Relaxed structures from a DFT study of one Co atom on free-standing monolayer 1H-WSe2 with one W vacancy

They can include metastable forms and reference structures, such as a clean host or a free molecule. Learned potentials proposed many of the starting structures, and made any amorphous part.

A slab (CoSe54W26, net moment 1 μB), relaxed in r2SCAN+rVV10:
81
Lattice="14.8463 8.5715 0 -14.8463 8.5715 0 0 0 17" pbc="T T F"
Se -4.937 4.73 6.833
Se -1.641 4.749 6.828
Se 4.946 4.746 6.834
Se 1.656 4.758 6.827
Se -9.88 7.594 6.827
Se -6.59 7.587 6.831
Se -3.292 7.595 6.835
Se 0.003 7.606 6.836
Se 3.296 7.609 6.831
Se 6.585 7.599 6.832
Se 9.855 7.579 6.827
Se -8.243 10.448 6.834
Se -4.954 10.441 6.832
Se 11.576 10.433 6.85
Se -11.53 10.464 6.827
Se -1.646 10.461 6.832
Se 1.647 10.469 6.833
Se 4.951 10.461 6.835
Se 8.255 10.454 6.832
Se -6.615 13.301 6.831
Se -3.335 13.283 6.828
Se 3.312 13.314 6.829
Se 6.608 13.309 6.836
Se -1.718 16.129 6.835
Se 0.024 1.864 6.874
Se -13.202 7.627 6.875
Se -0.003 13.347 6.85
W -1.613 2.859 8.5
W 1.697 2.865 8.5
W -6.586 5.686 8.5
W -3.292 5.689 8.5
W 0.004 5.698 8.5
W 3.299 5.709 8.5
W 6.592 5.694 8.5
W -8.234 8.54 8.5
W -4.946 8.54 8.5
W 11.504 8.499 8.499
W -11.499 8.575 8.501
W -1.646 8.558 8.5
W 1.651 8.563 8.5
W 4.942 8.556 8.5
W 8.23 8.55 8.5
W -9.89 11.411 8.5
W -6.6 11.4 8.5
W -3.307 11.39 8.5
W -0.002 11.42 8.5
W 3.3 11.415 8.5
W 6.607 11.405 8.5
W 9.909 11.398 8.5
W -4.974 14.249 8.5
W -1.714 14.251 8.5
W 1.689 14.282 8.501
W 4.956 14.264 8.5
Co -0.117 17.055 8.498
Se 0.024 1.863 10.126
Se -13.199 7.626 10.128
Se 11.576 10.433 10.149
Se -0.004 13.347 10.15
Se -4.937 4.73 10.167
Se -1.641 4.749 10.172
Se 4.946 4.746 10.166
Se 1.656 4.757 10.173
Se -9.879 7.594 10.173
Se -6.589 7.587 10.169
Se -3.292 7.595 10.165
Se 0.003 7.606 10.164
Se 3.296 7.609 10.169
Se 6.585 7.599 10.168
Se 9.856 7.579 10.172
Se -8.243 10.448 10.167
Se -4.953 10.441 10.168
Se -11.53 10.464 10.173
Se -1.646 10.461 10.168
Se 1.647 10.469 10.167
Se 4.951 10.461 10.165
Se 8.256 10.454 10.168
Se -6.615 13.301 10.169
Se -3.335 13.283 10.172
Se 3.312 13.314 10.172
Se 6.608 13.309 10.165
Se -1.717 16.129 10.163

A slab (CoSe54W26, net moment 1 μB), relaxed in r2SCAN+rVV10:
81
Lattice="14.8463 8.5715 0 -14.8463 8.5715 0 0 0 17" pbc="T T F"
Se 3.306 1.909 6.83
Se -8.244 4.759 6.839
Se -4.949 4.765 6.836
Se -1.645 4.779 6.813
Se 1.643 4.778 6.814
Se 4.947 4.765 6.835
Se 8.242 4.759 6.839
Se -9.886 7.605 6.814
Se -6.598 7.62 6.834
Se -3.302 7.619 6.834
Se -0.001 7.624 6.839
Se 3.3 7.619 6.834
Se 6.596 7.62 6.834
Se 9.885 7.605 6.814
Se -8.246 10.473 6.836
Se -4.949 10.474 6.835
Se -1.654 10.474 6.836
Se 1.652 10.474 6.835
Se 4.947 10.474 6.834
Se 8.244 10.473 6.835
Se 11.538 10.479 6.831
Se -3.318 13.329 6.814
Se -0.001 13.324 6.831
Se 3.315 13.329 6.814
Se -0.002 1.848 6.938
Se -13.246 7.647 6.938
Se 13.245 7.646 6.938
Co 0 -0.001 8.51
W -4.954 2.858 8.501
W -1.695 2.913 8.497
W 1.694 2.912 8.499
W 4.951 2.859 8.501
W -9.9 5.714 8.5
W -6.595 5.718 8.501
W -3.292 5.714 8.501
W -0.001 5.712 8.5
W 3.29 5.715 8.501
W 6.593 5.718 8.501
W 9.897 5.714 8.501
W -11.478 8.582 8.498
W -8.252 8.564 8.501
W -4.95 8.571 8.501
W -1.656 8.572 8.501
W 1.654 8.572 8.501
W 4.948 8.571 8.501
W 8.25 8.564 8.501
W 11.475 8.581 8.5
W -6.598 11.422 8.501
W -3.305 11.434 8.501
W -0.001 11.423 8.501
W 3.303 11.435 8.501
W 6.596 11.422 8.501
W -1.676 14.218 8.498
W 1.674 14.219 8.499
Se 0 1.837 10.049
Se 13.253 7.653 10.049
Se 1.59 16.223 10.049
Se -3.306 1.908 10.169
Se 3.305 1.908 10.169
Se -8.245 4.759 10.163
Se -4.949 4.764 10.166
Se -1.645 4.777 10.186
Se 1.643 4.777 10.186
Se 4.947 4.765 10.166
Se 8.243 4.759 10.163
Se -9.888 7.606 10.186
Se -6.599 7.62 10.168
Se -3.302 7.618 10.168
Se -0.001 7.623 10.162
Se 3.3 7.618 10.168
Se 6.596 7.62 10.168
Se 9.885 7.606 10.187
Se -8.247 10.473 10.166
Se -4.949 10.474 10.168
Se -1.654 10.474 10.166
Se 1.652 10.474 10.166
Se 4.947 10.474 10.168
Se 8.244 10.473 10.166
Se -3.316 13.33 10.186
Se -0.001 13.325 10.169
Se 3.315 13.329 10.186

A slab (CoSe54W26, net moment 3 μB), relaxed in r2SCAN+rVV10:
81
Lattice="14.8463 8.5715 0 -14.8463 8.5715 0 0 0 17" pbc="T T F"
Se -4.944 4.748 6.833
Se -1.645 4.772 6.821
Se 1.651 4.776 6.819
Se 4.95 4.755 6.834
Se -9.893 7.603 6.823
Se -6.597 7.605 6.833
Se -3.299 7.609 6.835
Se 0.003 7.617 6.836
Se 3.305 7.614 6.833
Se 6.599 7.611 6.835
Se 9.883 7.596 6.821
Se -11.537 10.467 6.831
Se -8.244 10.461 6.835
Se -4.949 10.46 6.832
Se -1.65 10.465 6.834
Se 1.657 10.467 6.835
Se 4.954 10.469 6.833
Se 8.255 10.466 6.833
Se 11.564 10.458 6.846
Se -6.603 13.318 6.836
Se -3.318 13.312 6.819
Se 0.005 13.316 6.831
Se 3.308 13.324 6.823
Se 6.602 13.322 6.839
Se 0.012 1.879 6.899
Se -1.628 16.18 6.899
Se 1.594 16.214 6.907
W -1.637 2.897 8.5
W 1.7 2.899 8.5
W -6.591 5.703 8.5
W -3.295 5.703 8.5
W 0.001 5.711 8.5
W 3.299 5.711 8.5
W 6.597 5.705 8.5
W 11.511 8.528 8.5
W -11.507 8.573 8.5
W -8.246 8.553 8.5
W -4.95 8.558 8.5
W -1.651 8.564 8.5
W 1.657 8.564 8.5
W 4.952 8.565 8.5
W 8.252 8.56 8.5
Co 14.592 8.71 8.499
W -9.892 11.42 8.5
W -6.596 11.412 8.5
W -3.305 11.417 8.5
W 0.003 11.415 8.5
W 3.309 11.423 8.5
W 6.604 11.414 8.5
W 9.903 11.417 8.5
W -1.668 14.208 8.5
W 1.661 14.237 8.5
W -4.953 14.273 8.5
W 4.945 14.279 8.5
Se 0.013 1.878 10.099
Se -1.628 16.18 10.099
Se 1.592 16.215 10.092
Se -4.944 4.748 10.167
Se -1.645 4.772 10.179
Se 1.651 4.776 10.181
Se 4.95 4.755 10.166
Se -9.893 7.604 10.177
Se -6.597 7.605 10.168
Se -3.299 7.609 10.166
Se 0.003 7.617 10.164
Se 3.305 7.614 10.168
Se 6.599 7.61 10.166
Se 9.883 7.596 10.179
Se -11.538 10.467 10.169
Se -8.244 10.461 10.166
Se -4.949 10.46 10.168
Se -1.65 10.465 10.166
Se 1.657 10.467 10.166
Se 4.954 10.468 10.168
Se 8.254 10.466 10.167
Se 11.564 10.457 10.155
Se -6.603 13.318 10.164
Se -3.318 13.312 10.181
Se 0.005 13.317 10.169
Se 3.307 13.324 10.177
Se 6.602 13.322 10.162

A slab (CoSe54W26, net moment 3 μB), relaxed in r2SCAN+rVV10:
81
Lattice="14.8463 8.5715 0 -14.8463 8.5715 0 0 0 17" pbc="T T F"
Se -3.304 1.906 6.831
Se 3.302 1.906 6.831
Se -4.947 4.761 6.834
Se -1.647 4.762 6.822
Se 1.645 4.762 6.822
Se 4.945 4.761 6.834
Se -9.879 7.602 6.819
Se -6.594 7.615 6.832
Se -3.297 7.616 6.832
Se -0.001 7.616 6.838
Se 3.295 7.616 6.832
Se 6.592 7.615 6.832
Se 9.877 7.602 6.819
Se -8.247 10.469 6.834
Se -4.949 10.47 6.834
Se -1.649 10.476 6.832
Se 1.647 10.476 6.832
Se 4.947 10.47 6.834
Se 8.245 10.47 6.834
Se -6.607 13.325 6.836
Se -3.319 13.321 6.821
Se -0.001 13.346 6.845
Se 3.317 13.321 6.821
Se 6.605 13.325 6.836
Se -0.001 1.831 6.908
Se -13.208 7.632 6.901
Se 13.205 7.632 6.901
W -1.679 2.88 8.5
W 1.677 2.88 8.5
W -6.594 5.713 8.5
W -3.292 5.714 8.5
W -0.001 5.703 8.5
W 3.291 5.713 8.499
W 6.592 5.713 8.5
W -11.479 8.583 8.5
W -8.244 8.561 8.5
W -4.946 8.566 8.5
W -1.653 8.572 8.5
W 1.651 8.572 8.5
W 4.944 8.566 8.5
W 8.242 8.561 8.5
W 11.477 8.583 8.5
W -9.896 11.426 8.5
W -6.6 11.42 8.5
W -3.3 11.426 8.5
W -0.001 11.427 8.5
W 3.298 11.426 8.5
W 6.598 11.42 8.5
W 9.894 11.426 8.5
W -4.955 14.277 8.5
W -1.698 14.265 8.5
W 1.696 14.265 8.5
W 4.953 14.277 8.5
Co -0.001 16.843 8.5
Se -0.001 1.834 10.093
Se -13.207 7.631 10.101
Se 13.205 7.631 10.101
Se -3.304 1.907 10.169
Se 3.302 1.907 10.169
Se -4.947 4.762 10.165
Se -1.647 4.763 10.177
Se 1.645 4.763 10.177
Se 4.945 4.762 10.165
Se -9.879 7.602 10.181
Se -6.593 7.615 10.167
Se -3.297 7.616 10.167
Se -0.001 7.616 10.161
Se 3.295 7.616 10.167
Se 6.591 7.615 10.167
Se 9.876 7.601 10.181
Se -8.247 10.47 10.166
Se -4.949 10.47 10.165
Se -1.648 10.475 10.167
Se 1.647 10.475 10.167
Se 4.947 10.47 10.165
Se 8.245 10.47 10.165
Se -6.607 13.325 10.164
Se -3.319 13.321 10.179
Se -0.001 13.345 10.155
Se 3.317 13.321 10.179
Se 6.605 13.325 10.164
